Relaxed surfaces of Ti2Mn3Si (P63/mmc)

Miller indices refer to the conventional cell with roughly a = 4.7 Å, c = 7.9 Å. A slab's termination, or an adsorbate's site, needn't be the most stable one. Unless it was free, the lattice is the bulk crystal's, which may come from another functional.

A (11-20) slab (30 Mn, 10 Si and 20 Ti atoms, net moment 16.1 μB), relaxed in r2SCAN:
60
Lattice="7.9588 0 0 0 8.482 0 0 0 26.6297" pbc="T T F"
Mn 5.969 0.44 7.184
Mn 1.99 8.125 7.169
Mn 5.969 2.95 8.441
Mn 1.99 5.736 8.382
Ti 0.515 1.617 8.635
Ti 3.465 1.617 8.635
Si 3.998 4.316 8.645
Si 7.941 4.316 8.645
Ti 4.455 7.099 8.689
Ti 7.484 7.099 8.689
Mn 5.969 0.893 9.542
Mn 1.99 7.963 9.563
Mn 1.99 3.59 9.678
Mn 5.969 5.069 9.761
Si 3.991 0.183 10.908
Si 7.947 0.183 10.908
Mn 1.99 1.587 10.925
Ti 0.49 5.842 10.928
Ti 3.49 5.842 10.928
Mn 5.969 7.224 10.918
Ti 4.465 2.982 10.97
Ti 7.473 2.982 10.97
Mn 1.99 3.748 12.031
Mn 5.969 0.929 12.147
Mn 5.969 5.198 12.08
Mn 1.99 7.965 12.145
Ti 0.506 1.681 13.317
Ti 3.474 1.681 13.317
Mn 5.969 3.056 13.335
Si 0 4.498 13.315
Si 3.979 4.498 13.315
Mn 1.99 5.939 13.295
Ti 4.485 7.314 13.312
Ti 7.453 7.314 13.312
Mn 5.969 1.03 14.484
Mn 1.99 8.066 14.482
Mn 1.99 3.797 14.55
Mn 5.969 5.247 14.599
Si 0.012 0.33 15.721
Si 3.968 0.33 15.721
Mn 1.99 1.771 15.712
Ti 4.469 3.153 15.701
Ti 7.469 3.153 15.701
Ti 0.486 6.013 15.66
Ti 3.494 6.013 15.66
Mn 5.969 7.409 15.705
Mn 1.99 3.926 16.869
Mn 5.969 5.405 16.952
Mn 5.969 1.032 17.066
Mn 1.99 8.102 17.088
Ti 0.475 1.896 17.941
Ti 3.504 1.896 17.941
Si 0.018 4.679 17.985
Si 3.961 4.679 17.985
Ti 4.494 7.378 17.995
Ti 7.444 7.378 17.995
Mn 5.969 3.259 18.247
Mn 1.99 6.045 18.189
Mn 1.99 0.073 19.446
Mn 5.969 0.87 19.46

A (10-10) slab (18 Mn, 6 Si and 12 Ti atoms, net moment 5.5 μB), relaxed in r2SCAN:
36
Lattice="4.9462 0 0 0 7.9588 0 0 0 25.7259" pbc="T T F"
Mn 2.473 5.969 7.095
Ti 0 4.523 7.565
Ti 0 7.415 7.565
Mn 1.194 1.99 7.967
Mn 3.752 1.99 7.967
Si 2.473 4.003 8.81
Si 2.473 7.935 8.81
Mn 1.217 5.969 9.441
Mn 3.729 5.969 9.441
Ti 0 0.483 10.124
Ti 0 3.496 10.124
Mn 2.473 1.99 10.174
Mn 0 5.969 11.429
Ti 2.473 4.489 11.509
Ti 2.473 7.449 11.509
Mn 1.256 1.99 12.137
Mn 3.69 1.99 12.137
Si 0 0 12.863
Si 0 3.979 12.863
Mn 1.256 5.969 13.589
Mn 3.69 5.969 13.589
Ti 2.473 0.51 14.217
Ti 2.473 3.47 14.217
Mn 0 1.99 14.297
Ti 0 4.463 15.602
Mn 2.473 5.969 15.552
Ti 0 7.475 15.602
Mn 1.217 1.99 16.285
Mn 3.729 1.99 16.285
Si 2.473 0.024 16.916
Si 2.473 3.956 16.916
Mn 1.194 5.969 17.759
Mn 3.752 5.969 17.759
Ti 0 0.544 18.161
Ti 0 3.435 18.161
Mn 2.473 1.99 18.631

A (10-12) slab (24 Mn, 8 Si and 16 Ti atoms, net moment 9 μB), relaxed in r2SCAN:
48
Lattice="4.9462 0 0 0 11.4426 0 0 0 25.8791" pbc="T T F"
Mn 1.245 0.722 7.623
Mn 3.701 0.722 7.623
Ti 0 3.145 7.602
Mn 0 6.057 7.905
Ti 2.473 9.611 8.26
Si 2.473 2.563 8.678
Si 0 8.312 8.688
Mn 0 10.707 9.033
Ti 2.473 7.029 9.363
Mn 1.223 4.553 9.49
Mn 3.723 4.553 9.49
Ti 0 1.961 9.996
Ti 2.473 0.235 10.23
Mn 1.259 9.181 10.605
Mn 3.687 9.181 10.605
Ti 0 6.67 10.941
Mn 2.473 2.968 11.049
Si 2.473 5.34 11.52
Si 0 11.083 11.492
Mn 2.473 7.752 11.967
Ti 0 4.041 12.106
Mn 1.259 1.539 12.432
Mn 3.687 1.539 12.432
Ti 2.473 10.444 12.817
Ti 0 8.745 13.063
Mn 1.214 6.208 13.447
Mn 3.732 6.208 13.447
Ti 2.473 3.705 13.773
Mn 0 11.437 13.912
Si 0 2.406 14.359
Si 2.473 8.106 14.387
Mn 0 4.778 14.831
Ti 2.473 1.076 14.938
Mn 1.214 10.008 15.274
Mn 3.733 10.008 15.274
Ti 0 7.512 15.649
Ti 2.473 5.786 15.883
Mn 1.25 3.193 16.389
Mn 3.697 3.193 16.389
Ti 0 0.717 16.517
Mn 2.473 8.482 16.846
Si 0 5.183 17.201
Si 2.473 10.877 17.191
Ti 0 9.578 17.619
Mn 2.473 1.69 17.974
Ti 2.473 4.601 18.277
Mn 1.228 7.025 18.256
Mn 3.718 7.025 18.256

A (11-22) slab (36 Mn, 12 Si and 24 Ti atoms, net moment 16 μB), relaxed in r2SCAN with the first 24 atoms held:
72
Lattice="8.482 0 0 0.171 9.2912 0 0 0 26.2808" pbc="T T F"
Ti 2.651 0.516 11.457
Ti 1.333 5.153 11.472
Si 8.311 0.935 11.719
Mn 7.631 3.272 11.695
Si 4.155 5.58 11.719
Mn 0.68 7.889 11.743
Mn 4.902 7.929 11.676
Mn 3.409 3.232 11.762
Ti 5.488 1.353 11.981
Ti 6.978 6.008 11.966
Mn 2.701 7.3 12.721
Mn 1.283 2.624 12.771
Ti 5.488 3.916 13.525
Ti 6.978 8.571 13.51
Mn 3.305 2.035 13.748
Mn 0.575 6.692 13.729
Mn 7.565 1.995 13.815
Si 8.311 4.344 13.772
Mn 4.835 6.652 13.796
Si 4.155 8.989 13.772
Ti 1.162 0.116 14.035
Ti 2.651 4.771 14.02
Mn 5.439 1.387 14.824
Mn 6.857 6.063 14.774
Mn 0.364 1.063 7.366
Mn 4.999 1.187 7.449
Ti 2.692 3.002 7.487
Mn 3.777 5.694 7.465
Mn 7.653 5.834 7.461
Ti 1.467 7.652 7.541
Si 8.451 3.418 7.681
Si 4.286 8.041 7.686
Ti 7.082 8.385 8.023
Ti 5.699 3.751 8.055
Mn 2.63 0.568 8.465
Mn 1.452 5.13 8.58
Ti 6.959 1.746 9.472
Ti 5.661 6.391 9.494
Mn 3.466 4.538 9.597
Mn 0.727 9.157 9.566
Si 4.12 2.168 9.686
Mn 7.714 4.481 9.701
Si 8.479 6.798 9.684
Mn 5.001 9.136 9.669
Ti 1.322 2.569 9.942
Ti 2.815 7.249 9.933
Mn 5.602 3.854 10.72
Mn 7.036 8.529 10.676
Ti 1.189 2.673 15.534
Ti 2.641 7.355 15.539
Mn 7.474 0.8 15.803
Si 3.989 3.097 15.826
Mn 4.728 5.431 15.786
Si 8.312 7.752 15.804
Mn 3.274 0.749 15.923
Mn 0.525 5.41 15.865
Ti 6.798 3.547 16.077
Ti 5.517 8.164 16.068
Mn 2.507 4.818 16.805
Mn 1.128 0.135 16.861
Ti 5.362 1.408 17.536
Ti 6.815 6.11 17.553
Si 8.2 1.904 17.815
Si 3.933 6.52 17.783
Ti 2.451 2.255 17.943
Mn 0.385 4.238 17.947
Ti 1.212 6.907 17.986
Mn 3.323 8.826 18.036
Mn 7.627 8.763 18.049
Mn 4.525 4.109 18.061
Mn 6.655 3.452 19.001
Mn 5.451 8.035 19.092

A (10-11) slab (18 Mn, 6 Si and 12 Ti atoms, net moment 7.4 μB), relaxed in r2SCAN with the first 12 atoms held:
36
Lattice="4.9462 0 0 2.4731 8.9577 0 0 0 25.0769" pbc="T T F"
Ti 2.473 0.826 11.002
Ti 4.946 4.999 11.593
Mn 4.946 2.174 11.652
Si 2.473 8.72 11.984
Mn 2.473 6.309 12.317
Ti 2.473 3.484 12.375
Ti 4.946 7.658 12.966
Mn 1.258 1.195 13.546
Mn 3.688 1.195 13.546
Si 4.946 3.298 13.81
Mn 3.688 5.401 14.075
Mn 6.204 5.401 14.075
Ti 4.946 2.7 7.638
Mn 2.473 4.189 7.829
Ti 2.473 6.826 8.091
Si 2.473 1.656 8.365
Mn 4.946 8.201 8.4
Ti 4.946 5.363 8.856
Ti 4.946 0.601 9.384
Mn 1.213 3.108 9.857
Mn 3.733 3.108 9.857
Si 2.473 5.168 10.176
Mn 3.722 7.301 10.362
Mn 6.171 7.301 10.362
Ti 2.473 7.885 14.648
Ti 2.473 3.122 15.205
Mn 2.473 0.302 15.303
Si 4.946 6.837 15.59
Ti 4.946 1.586 16.046
Mn 4.946 4.451 16.023
Ti 2.473 5.791 16.553
Mn 3.677 8.268 17.238
Mn 6.215 8.268 17.238
Si 2.473 1.502 17.37
Mn 1.267 3.566 17.81
Mn 3.679 3.566 17.81

A (21-30) slab (42 Mn, 14 Si and 28 Ti atoms, net moment 18.6 μB), relaxed in r2SCAN:
84
Lattice="7.9588 0 0 0 13.0308 0 0 0 25.0832" pbc="T T F"
Mn 5.969 5.108 7.241
Mn 1.99 4.495 7.419
Mn 1.99 10.681 7.413
Ti 4.431 12.013 7.564
Ti 7.508 12.013 7.564
Mn 5.969 1.728 7.807
Mn 5.969 7.956 7.972
Si 3.995 9.348 7.988
Si 7.943 9.348 7.988
Mn 1.99 0.056 8.189
Ti 0.52 6.72 8.494
Ti 3.459 6.72 8.494
Mn 5.969 10.312 8.892
Mn 1.99 2.529 9.131
Ti 4.407 3.847 9.106
Ti 7.531 3.847 9.106
Mn 1.99 8.834 9.138
Si 0.002 1.045 9.455
Si 3.977 1.045 9.455
Mn 5.969 6.189 9.491
Mn 5.969 12.692 9.563
Mn 1.99 4.851 9.835
Ti 0.49 11.278 9.946
Ti 3.49 11.278 9.946
Mn 5.969 2.021 10.445
Ti 4.469 8.508 10.533
Ti 7.469 8.508 10.533
Mn 1.99 0.591 10.765
Mn 1.99 7.141 10.763
Si 3.989 5.757 10.996
Si 7.949 5.757 10.996
Mn 5.969 4.339 11.243
Mn 5.969 10.902 11.17
Mn 1.99 9.469 11.419
Ti 0.502 2.987 11.508
Ti 3.477 2.987 11.508
Ti 4.493 0.177 12.006
Ti 7.445 0.177 12.006
Mn 5.969 6.714 12.061
Mn 1.99 11.853 12.24
Mn 1.99 5.292 12.361
Si 0 10.437 12.542
Si 3.979 10.437 12.542
Mn 5.969 2.552 12.722
Mn 5.969 9.022 12.843
Mn 1.99 1.13 13.022
Ti 0.514 7.667 13.078
Ti 3.466 7.667 13.078
Ti 4.482 4.857 13.575
Ti 7.456 4.857 13.575
Mn 5.969 11.406 13.664
Mn 1.99 3.505 13.841
Mn 1.99 9.973 13.913
Si 0.01 2.087 14.087
Si 3.97 2.087 14.087
Mn 5.969 0.703 14.321
Mn 5.969 7.252 14.318
Mn 1.99 5.823 14.638
Ti 0.49 12.367 14.55
Ti 3.49 12.367 14.55
Ti 4.469 9.597 15.137
Ti 7.469 9.597 15.137
Mn 5.969 2.993 15.248
Mn 1.99 8.182 15.52
Mn 1.99 1.654 15.592
Si 3.981 6.799 15.628
Si 7.957 6.799 15.628
Mn 5.969 12.041 15.945
Ti 0.428 3.997 15.978
Ti 3.552 3.997 15.978
Mn 5.969 5.315 15.953
Mn 1.99 10.563 16.192
Ti 4.5 1.124 16.589
Ti 7.439 1.124 16.589
Mn 5.969 7.788 16.894
Si 0.016 11.526 17.095
Si 3.963 11.526 17.095
Mn 1.99 12.919 17.111
Mn 1.99 6.116 17.277
Ti 0.451 8.861 17.519
Ti 3.528 8.861 17.519
Mn 5.969 3.349 17.664
Mn 5.969 10.193 17.67
Mn 1.99 2.736 17.843

A (11-21) slab (30 Mn, 10 Si and 20 Ti atoms, net moment 14.3 μB), relaxed in r2SCAN with the first 21 atoms held:
60
Lattice="8.482 0 0 -4.1555 8.3119 0 0 0 26.1018" pbc="T T F"
Ti 1.333 6.454 11.185
Si 4.155 6.929 11.319
Ti -1.504 7.405 11.453
Mn 6.857 0.531 11.865
Mn -0.851 4.687 11.866
Mn 3.409 4.664 11.941
Ti 2.651 1.957 12.316
Si -0.171 2.428 12.467
Ti 5.488 2.898 12.617
Mn 4.731 0.191 12.992
Mn 0.509 0.169 13.067
Mn 1.283 4.324 13.068
Ti 5.488 5.763 13.48
Si -0.171 6.238 13.614
Ti 2.651 6.713 13.748
Mn -0.917 3.973 14.236
Mn 3.305 3.995 14.161
Mn -1.625 8.152 14.16
Ti 6.807 1.266 14.611
Si 3.984 1.736 14.762
Ti 1.162 2.207 14.913
Mn 3.82 6.212 7.262
Ti 2.719 3.391 7.864
Si -0.017 3.809 7.966
Mn 0.397 1.467 8.182
Mn 5.034 1.637 8.237
Ti 5.742 4.309 8.198
Mn 1.409 5.722 8.422
Ti -2.786 7.141 9.055
Si -0.006 7.611 9.085
Ti 2.752 8.044 9.305
Mn 2.673 1.281 9.412
Mn 3.454 5.422 9.48
Mn -0.77 5.384 9.593
Ti 6.965 2.681 10.08
Si 4.145 3.148 10.182
Ti 1.344 3.57 10.33
Mn 0.542 0.883 10.609
Mn 4.826 0.877 10.746
Mn 5.597 5.021 10.771
Mn 5.422 3.636 15.347
Mn -3.744 7.78 15.28
Mn 0.533 7.798 15.393
Ti 1.195 5.072 15.774
Si 3.997 5.52 15.905
Ti -1.684 6.048 16.017
Mn 2.534 7.443 16.424
Mn -1.058 3.295 16.566
Mn 3.292 3.24 16.656
Ti 2.466 0.577 16.816
Si -0.35 1.042 16.923
Ti 5.465 1.529 17.066
Mn 1.086 2.88 17.803
Mn 4.573 7.048 17.797
Mn 0.438 7.294 17.783
Ti 5.44 4.362 17.927
Si -0.294 4.963 18.119
Ti 2.461 5.193 18.155
Mn 3.481 2.222 18.907
Mn -1.805 6.823 18.93

A (20-21) slab (36 Mn, 12 Si and 24 Ti atoms, net moment 16.4 μB), relaxed in r2SCAN with the first 26 atoms held:
72
Lattice="4.9462 0 0 2.4731 16.4398 0 0 0 26.195" pbc="T T F"
Si 2.473 2.825 10.885
Ti 2.473 15.55 11.33
Mn 2.473 0.548 11.745
Mn 3.731 8.787 11.67
Mn 6.161 8.787 11.67
Ti 4.946 11.349 11.681
Si 2.473 6.678 11.88
Mn 2.473 12.808 12.015
Ti 4.946 2.007 12.078
Mn 1.215 4.569 12.089
Mn 3.731 4.569 12.089
Ti 4.946 14.246 12.429
Si 2.473 10.531 12.875
Ti 4.946 6.816 13.32
Mn 1.258 0.053 13.66
Mn 3.688 0.053 13.66
Ti 2.473 2.615 13.671
Mn 2.473 8.254 13.735
Si 2.473 14.384 13.87
Mn 4.946 4.074 14.005
Ti 4.946 9.713 14.068
Mn 3.731 12.275 14.079
Mn 6.161 12.275 14.079
Ti 2.473 5.512 14.419
Si 4.946 1.797 14.865
Ti 4.946 14.522 15.31
Ti 2.473 0.134 7.493
Mn 4.946 1.683 7.499
Mn 3.685 9.804 7.624
Mn 6.208 9.804 7.624
Mn 4.946 13.96 7.833
Ti 2.473 12.32 7.868
Mn 1.2 5.487 8.041
Mn 3.747 5.487 8.041
Si 4.946 7.612 8.033
Ti 2.473 2.916 8.246
Ti 2.473 15.379 8.555
Si 4.946 11.582 8.93
Ti 2.473 7.832 9.307
Mn 1.214 1.101 9.64
Mn 3.732 1.101 9.64
Ti 4.946 3.6 9.748
Mn 4.946 9.274 9.765
Si 4.946 15.425 9.908
Mn 2.473 5.072 9.978
Ti 2.473 10.753 10.108
Mn 3.687 13.329 10.051
Mn 6.206 13.329 10.051
Ti 4.946 6.542 10.492
Ti 2.473 10.308 15.641
Mn 1.26 7.753 15.679
Mn 3.687 7.753 15.679
Si 4.946 5.676 15.822
Mn 2.473 15.964 15.782
Ti 2.473 1.023 15.99
Mn 4.946 11.772 15.965
Mn 1.244 3.556 16.111
Mn 3.702 3.556 16.111
Ti 2.473 13.192 16.428
Si 4.946 9.488 16.804
Ti 2.473 5.775 17.168
Ti 4.946 1.589 17.65
Si 4.946 13.396 17.72
Mn 3.736 15.483 17.691
Mn 6.156 15.483 17.691
Mn 4.946 7.145 17.906
Ti 2.473 8.734 17.884
Mn 3.685 11.243 18.124
Mn 6.208 11.243 18.124
Mn 2.473 3.148 18.187
Ti 4.946 4.543 18.229
Si 2.473 0.856 18.674

A (10-13) slab (30 Mn, 10 Si and 20 Ti atoms, net moment 13.4 μB), relaxed in r2SCAN with the first 20 atoms held:
60
Lattice="4.9462 0 0 2.4731 14.6773 0 0 0 25.6421" pbc="T T F"
Ti 2.473 10.348 10.731
Mn 3.688 12.916 10.855
Mn 6.204 12.916 10.855
Ti 2.473 0.747 11.016
Mn 4.946 4.415 11.605
Si 2.473 7.77 11.808
Mn 4.946 11.124 12.011
Ti 4.946 0.115 12.6
Mn 1.258 2.623 12.761
Mn 3.688 2.623 12.761
Ti 2.473 5.191 12.885
Si 4.946 13.381 12.923
Ti 4.946 6.894 12.96
Mn 3.731 9.462 13.084
Mn 6.161 9.462 13.084
Ti 2.473 11.971 13.245
Mn 2.473 0.961 13.834
Si 4.946 4.316 14.037
Mn 2.473 7.67 14.24
Ti 4.946 11.338 14.829
Mn 2.473 3.462 7.293
Si 2.473 14.429 7.504
Mn 3.715 9.591 8.188
Mn 6.178 9.591 8.188
Ti 4.946 6.927 8.318
Si 2.473 5.581 8.48
Mn 1.243 1.673 8.56
Mn 3.703 1.673 8.56
Ti 2.473 12.094 8.602
Ti 4.946 13.842 8.562
Ti 4.946 4.195 8.908
Mn 2.473 7.883 9.303
Si 4.946 11.245 9.56
Mn 2.473 14.565 9.85
Ti 2.473 3.549 10.395
Mn 1.214 6.085 10.543
Mn 3.732 6.085 10.543
Ti 4.946 8.612 10.641
Si 4.946 2.145 10.701
Mn 3.692 13.83 14.993
Mn 6.2 13.83 14.993
Ti 4.946 1.731 15.059
Si 2.473 9.932 15.125
Ti 2.473 3.469 15.194
Mn 1.26 5.993 15.305
Mn 3.686 5.993 15.305
Ti 4.946 8.511 15.449
Mn 2.473 12.142 16.187
Si 2.473 0.845 16.257
Mn 4.946 4.189 16.542
Ti 2.473 7.873 16.946
Ti 4.946 12.916 17.145
Ti 4.946 0.021 17.159
Mn 3.737 10.351 17.248
Mn 6.155 10.351 17.248
Si 4.946 6.494 17.373
Ti 2.473 5.136 17.525
Mn 1.239 2.46 17.654
Mn 3.707 2.46 17.654
Mn 4.946 8.594 18.622

A (20-23) slab (42 Mn, 14 Si and 28 Ti atoms, net moment 17.7 μB), relaxed in r2SCAN with the first 36 atoms held:
84
Lattice="4.9462 0 0 2.4731 20.1358 0 0 0 26.4675" pbc="T T F"
Mn 3.688 14.603 10.994
Mn 6.204 14.603 10.994
Mn 2.473 4.488 11.055
Si 2.473 6.92 11.165
Mn 2.473 9.351 11.275
Mn 3.731 19.372 11.336
Mn 6.161 19.372 11.336
Ti 2.473 12.14 11.73
Ti 4.946 5.696 11.938
Si 4.946 1.256 11.977
Ti 2.473 16.952 12.017
Ti 4.946 10.508 12.224
Mn 1.258 3.276 12.618
Mn 3.688 3.276 12.618
Mn 4.946 13.297 12.679
Si 4.946 15.729 12.79
Mn 4.946 18.16 12.9
Mn 1.215 8.045 12.961
Mn 3.731 8.045 12.961
Ti 2.473 0.813 13.355
Ti 2.473 5.625 13.641
Si 2.473 10.065 13.602
Ti 2.473 14.505 13.563
Ti 2.473 19.317 13.849
Mn 3.731 12.086 14.243
Mn 6.161 12.086 14.243
Mn 4.946 1.97 14.304
Si 4.946 4.402 14.414
Mn 4.946 6.834 14.524
Mn 3.688 16.854 14.586
Mn 6.204 16.854 14.586
Ti 4.946 9.623 14.98
Ti 2.473 3.179 15.187
Si 4.946 18.874 15.227
Ti 4.946 14.434 15.266
Ti 2.473 7.991 15.474
Mn 4.946 7.096 7.501
Ti 4.946 4.183 7.619
Mn 4.946 11.988 7.897
Mn 1.245 1.768 7.984
Mn 3.702 1.768 7.984
Si 4.946 9.403 8.02
Ti 2.473 8.356 8.747
Ti 4.946 14.611 8.672
Si 2.473 3.748 8.761
Ti 4.946 19.447 8.952
Ti 2.473 13.051 9.147
Mn 2.473 15.856 9.206
Mn 1.226 5.838 9.273
Mn 3.721 5.838 9.273
Mn 4.946 0.504 9.575
Si 2.473 18.213 9.585
Mn 3.692 10.589 9.701
Mn 6.201 10.589 9.701
Ti 4.946 3.335 10.149
Ti 4.946 8.125 10.421
Si 4.946 12.574 10.389
Ti 4.946 17.016 10.398
Ti 2.473 1.665 10.623
Mn 1.213 0.742 15.86
Mn 3.733 0.742 15.86
Mn 2.473 10.78 15.973
Si 2.473 13.216 15.987
Mn 2.473 15.636 16.143
Mn 1.247 5.5 16.304
Mn 3.699 5.5 16.304
Ti 2.473 18.435 16.561
Ti 4.946 3.045 16.791
Si 4.946 7.587 16.834
Ti 4.946 12.021 16.767
Ti 4.946 16.809 17.104
Si 2.473 1.873 17.64
Mn 1.234 9.587 17.56
Mn 3.712 9.587 17.56
Mn 4.946 19.598 17.612
Mn 3.732 14.267 17.894
Mn 6.161 14.267 17.894
Ti 2.473 7.166 17.998
Mn 2.473 4.227 18.071
Ti 4.946 0.603 18.262
Ti 2.473 11.985 18.329
Si 2.473 16.399 18.373
Mn 3.676 18.359 19.151
Mn 6.217 18.359 19.151

A (11-23) slab (36 Mn, 12 Si and 24 Ti atoms, net moment 13.5 μB), relaxed in r2SCAN with the first 29 atoms held:
72
Lattice="8.482 0 0 -3.9845 10.7265 0 0 0 25.3138" pbc="T T F"
Ti 5.488 0.099 10.763
Mn 7.631 2.037 10.849
Mn -1.454 7.401 10.848
Mn 3.409 1.985 10.907
Ti 1.333 3.926 10.99
Si 4.155 4.298 11.315
Ti -1.504 4.67 11.639
Mn 4.902 6.611 11.722
Mn 1.283 1.195 11.781
Mn 0.68 6.559 11.78
Ti 2.822 8.497 11.867
Si 0 8.858 12.204
Ti -2.822 9.218 12.542
Mn 3.305 0.43 12.628
Mn 2.701 5.794 12.627
Mn 7.565 0.378 12.686
Ti 5.488 2.319 12.769
Si -0.171 2.691 13.093
Ti 2.651 3.063 13.418
Mn 0.575 5.004 13.501
Mn 4.835 4.952 13.559
Ti -1.504 6.89 13.645
Mn 1.454 10.314 13.56
Si 4.155 7.251 13.983
Ti 1.333 7.611 14.32
Mn 6.857 4.187 14.406
Mn 3.476 9.549 14.407
Ti 1.162 0.712 14.547
Mn -0.746 9.497 14.464
Mn 3.755 5.28 7.154
Ti 1.727 7.169 7.643
Si 4.416 7.505 7.831
Mn 0.581 9.86 7.931
Mn 1.438 4.477 8.036
Mn -3.236 9.945 8.049
Ti -1.433 7.798 8.322
Ti 6.858 1.01 8.443
Si 4.123 1.329 8.709
Mn 2.849 9.12 8.94
Mn -0.736 3.584 9.047
Mn 3.492 3.645 8.994
Ti 1.353 1.71 9.096
Ti 5.639 5.548 9.362
Si 0.006 5.878 9.523
Mn 0.697 8.238 9.839
Ti 2.847 6.299 9.907
Mn 5.612 2.789 9.992
Mn 4.991 8.195 10.021
Ti -1.36 10.117 10.146
Si 4.318 10.472 10.427
Si 3.986 1.076 14.877
Ti 6.793 1.471 15.187
Mn 0.533 3.324 15.334
Mn 4.755 3.351 15.276
Mn -2.877 8.703 15.335
Ti 2.657 5.293 15.411
Si -0.196 5.593 15.797
Ti 5.485 5.974 15.971
Mn 2.544 2.604 16.199
Ti 1.371 9.81 16.205
Mn -0.851 7.905 16.309
Mn 3.428 7.881 16.324
Si 4.198 10.244 16.603
Ti -1.53 10.568 16.789
Ti 6.795 3.595 17.074
Mn 0.399 1.787 17.169
Mn 1.24 7.031 17.231
Mn 4.541 1.651 17.257
Si 4.117 4.11 17.469
Ti 1.387 4.305 17.713
Mn 6.657 0.81 18.066
Mn 3.503 6.322 18.238
